Relaxed structures: P63/mmc Ta2GaC(0001) on F-43m SiGe(110)

10 cells of Ta2GaC(0001) on 4 of SiGe(110), with [1-100] along [001]; the film is strained by +3.1% and +1.0% in the plane and −2.1% along its normal. The learned potential PET-MAD placed the film on the substrate, for up to three pairs of terminations. DFT then relaxed up to 6 Å on each side of the interface, with the rest of the substrate held and the rest of the film rigid, and the same atoms of each slab alone.

The interface (20 C, 20 Ga, 48 Ge, 8 H, 48 Si and 40 Ta atoms), relaxed in r2SCAN+rVV10:
184
Lattice="0 5.5305 0 -15.6426 0 0 0 0 50.4" pbc="T T F"
H -15.629 0.519 7.189
H -11.718 0.519 7.189
H -7.807 0.519 7.189
H -3.897 0.519 7.189
H -13.681 3.64 7.159
H -9.77 3.64 7.159
H -5.859 3.64 7.159
H -1.949 3.64 7.159
Si -15.635 1.399 8.396
Si -11.725 1.399 8.396
Si -7.814 1.399 8.396
Si -3.903 1.399 8.396
Ge -13.68 2.748 8.412
Ge -9.769 2.748 8.412
Ge -5.858 2.748 8.412
Ge -1.948 2.748 8.412
Ge -15.635 0.002 10.331
Ge -11.725 0.002 10.331
Ge -7.814 0.002 10.331
Ge -3.903 0.002 10.331
Si -13.681 4.153 10.33
Si -9.771 4.153 10.33
Si -5.86 4.153 10.33
Si -1.95 4.153 10.33
Si -15.64 1.384 12.284
Si -11.729 1.384 12.284
Si -7.819 1.384 12.284
Si -3.908 1.384 12.284
Ge -13.683 2.767 12.286
Ge -9.773 2.767 12.286
Ge -5.862 2.767 12.286
Ge -1.952 2.767 12.286
Ge -11.732 0 14.24
Ge -7.821 0 14.24
Ge -3.911 0 14.24
Ge 0 0 14.24
Si -13.687 4.148 14.24
Si -9.777 4.148 14.24
Si -5.866 4.148 14.24
Si -1.955 4.148 14.24
Si -11.732 1.383 16.195
Si -7.821 1.383 16.195
Si -3.911 1.383 16.195
Si 0 1.383 16.195
Ge -13.687 2.765 16.195
Ge -9.777 2.765 16.195
Ge -5.866 2.765 16.195
Ge -1.955 2.765 16.195
Ge -11.732 0 18.15
Ge -7.821 0 18.15
Ge -3.911 0 18.15
Ge 0 0 18.15
Si -13.687 4.148 18.15
Si -9.777 4.148 18.15
Si -5.866 4.148 18.15
Si -1.955 4.148 18.15
Si -11.732 1.383 20.106
Si -7.821 1.383 20.106
Si -3.911 1.383 20.106
Si 0 1.383 20.106
Ge -13.687 2.765 20.106
Ge -9.777 2.765 20.106
Ge -5.866 2.765 20.106
Ge -1.955 2.765 20.106
Ge -11.732 0 22.061
Ge -7.821 0 22.061
Ge -3.911 0 22.061
Ge 0 0 22.061
Si -13.687 4.148 22.061
Si -9.777 4.148 22.061
Si -5.866 4.148 22.061
Si -1.955 4.148 22.061
Si -11.732 1.383 24.016
Si -7.821 1.383 24.016
Si -3.911 1.383 24.016
Si 0 1.383 24.016
Ge -13.687 2.765 24.016
Ge -9.777 2.765 24.016
Ge -5.866 2.765 24.016
Ge -1.955 2.765 24.016
Si -13.679 4.228 25.915
Si -9.789 4.222 25.919
Ge -3.915 5.404 25.893
Ge -7.824 0.01 25.989
Ge -0.002 0.016 25.994
Ge -11.734 0.053 25.964
Si -5.888 4.09 26.005
Si -1.941 4.093 26.008
Si -11.741 1.541 27.828
Si -3.917 1.127 27.866
Si -7.928 1.439 27.919
Si -15.539 1.456 27.925
Ge -5.835 2.59 27.896
Ge -1.998 2.592 27.906
Ge -9.81 2.93 27.882
Ge -13.66 2.953 27.885
Ge -3.923 5.444 29.99
Ge -15.155 0.712 30.136
Ge -8.233 0.687 30.137
Ge -11.799 0.86 30.074
Si -5.243 3.231 30.098
Si -2.622 3.241 30.096
Si -9.951 3.746 30.146
Si -13.512 3.835 30.134
Ta -10.133 1.945 32.041
Ta -13.356 1.959 32.039
Ta -11.739 4.66 32.028
Ta -6.963 1.972 32.135
Ta -3.923 1.994 32.07
Ta -0.872 1.981 32.131
Ta -8.577 4.678 32.15
Ta -14.916 4.684 32.165
Ta -5.46 4.752 32.171
Ta -2.386 4.751 32.174
C -11.74 2.821 33.241
C -13.317 0.086 33.26
C -10.169 0.08 33.258
C -7.04 0.136 33.34
C -0.805 0.143 33.34
C -14.893 2.842 33.309
C -8.594 2.837 33.306
C -3.922 0.147 33.38
C -5.46 2.925 33.372
C -2.384 2.923 33.37
Ta -14.855 1.044 34.521
Ta -11.742 1 34.466
Ta -8.63 1.035 34.523
Ta -13.288 3.772 34.495
Ta -10.194 3.769 34.497
Ta -5.484 1.061 34.555
Ta -2.358 1.065 34.552
Ta -7.065 3.815 34.552
Ta -3.923 3.809 34.572
Ta -0.781 3.818 34.553
Ga -13.308 1.98 36.644
Ga -10.18 1.98 36.644
Ga -7.051 1.98 36.644
Ga -3.923 1.98 36.644
Ga -0.794 1.98 36.644
Ga -14.873 4.745 36.644
Ga -11.744 4.745 36.644
Ga -8.616 4.745 36.644
Ga -5.487 4.745 36.644
Ga -2.358 4.745 36.644
Ta -14.873 1.03 38.761
Ta -11.745 1.03 38.761
Ta -8.616 1.03 38.761
Ta -5.488 1.03 38.761
Ta -2.359 1.03 38.761
Ta -13.309 3.796 38.761
Ta -10.181 3.796 38.761
Ta -7.052 3.796 38.761
Ta -3.924 3.796 38.761
Ta -0.795 3.796 38.761
C -13.307 0.107 39.983
C -10.179 0.107 39.983
C -7.05 0.107 39.983
C -3.922 0.107 39.983
C -0.793 0.107 39.983
C -14.872 2.872 39.983
C -11.743 2.872 39.983
C -8.615 2.872 39.983
C -5.486 2.872 39.983
C -2.357 2.872 39.983
Ta -13.308 1.944 41.19
Ta -10.18 1.944 41.19
Ta -7.051 1.944 41.19
Ta -3.922 1.944 41.19
Ta -0.794 1.944 41.19
Ta -14.872 4.71 41.19
Ta -11.744 4.71 41.19
Ta -8.615 4.71 41.19
Ta -5.487 4.71 41.19
Ta -2.358 4.71 41.19
Ga -14.87 1.022 43.285
Ga -11.742 1.022 43.285
Ga -8.613 1.022 43.285
Ga -5.485 1.022 43.285
Ga -2.356 1.022 43.285
Ga -13.306 3.787 43.285
Ga -10.178 3.787 43.285
Ga -7.049 3.787 43.285
Ga -3.921 3.787 43.285
Ga -0.792 3.787 43.285

The strained slab of P63/mmc Ta2GaC(0001) alone (20 C, 20 Ga and 40 Ta atoms), relaxed in r2SCAN+rVV10:
80
Lattice="0 5.5305 0 -15.6426 0 0 0 0 25.6" pbc="T T F"
Ta -13.306 2.016 7.254
Ta -10.178 2.016 7.253
Ta -7.049 2.016 7.254
Ta -3.921 2.016 7.254
Ta -0.792 2.016 7.254
Ta -14.87 4.782 7.254
Ta -11.742 4.782 7.254
Ta -8.614 4.782 7.254
Ta -5.485 4.782 7.253
Ta -2.356 4.782 7.254
C -13.306 0.181 8.393
C -10.178 0.181 8.393
C -7.049 0.181 8.393
C -3.921 0.181 8.393
C -0.792 0.181 8.393
C -14.87 2.947 8.393
C -11.742 2.947 8.393
C -8.614 2.947 8.393
C -5.485 2.947 8.393
C -2.356 2.947 8.393
Ta -14.871 1.11 9.612
Ta -11.742 1.11 9.612
Ta -8.614 1.11 9.612
Ta -5.485 1.11 9.612
Ta -2.357 1.11 9.612
Ta -13.306 3.876 9.612
Ta -10.178 3.876 9.612
Ta -7.049 3.876 9.612
Ta -3.921 3.876 9.612
Ta -0.792 3.876 9.612
Ga -13.306 2.05 11.74
Ga -10.178 2.05 11.74
Ga -7.049 2.05 11.74
Ga -3.921 2.05 11.74
Ga -0.792 2.05 11.74
Ga -14.87 4.816 11.74
Ga -11.742 4.816 11.74
Ga -8.613 4.816 11.74
Ga -5.485 4.816 11.74
Ga -2.356 4.816 11.74
Ta -14.871 1.101 13.857
Ta -11.743 1.101 13.857
Ta -8.614 1.101 13.857
Ta -5.486 1.101 13.857
Ta -2.357 1.101 13.857
Ta -13.307 3.866 13.857
Ta -10.178 3.866 13.857
Ta -7.05 3.866 13.857
Ta -3.921 3.866 13.857
Ta -0.793 3.866 13.857
C -13.305 0.178 15.078
C -10.177 0.178 15.078
C -7.048 0.178 15.078
C -3.92 0.178 15.078
C -0.791 0.178 15.078
C -14.869 2.943 15.078
C -11.741 2.943 15.078
C -8.612 2.943 15.078
C -5.484 2.943 15.078
C -2.355 2.943 15.078
Ta -13.306 2.015 16.285
Ta -10.177 2.015 16.285
Ta -7.049 2.015 16.285
Ta -3.92 2.015 16.285
Ta -0.792 2.015 16.285
Ta -14.87 4.78 16.285
Ta -11.742 4.78 16.285
Ta -8.613 4.78 16.285
Ta -5.484 4.78 16.285
Ta -2.356 4.78 16.285
Ga -14.868 1.092 18.38
Ga -11.74 1.092 18.38
Ga -8.611 1.092 18.38
Ga -5.483 1.092 18.38
Ga -2.354 1.092 18.38
Ga -13.304 3.857 18.38
Ga -10.175 3.857 18.38
Ga -7.047 3.857 18.38
Ga -3.918 3.857 18.38
Ga -0.79 3.857 18.38
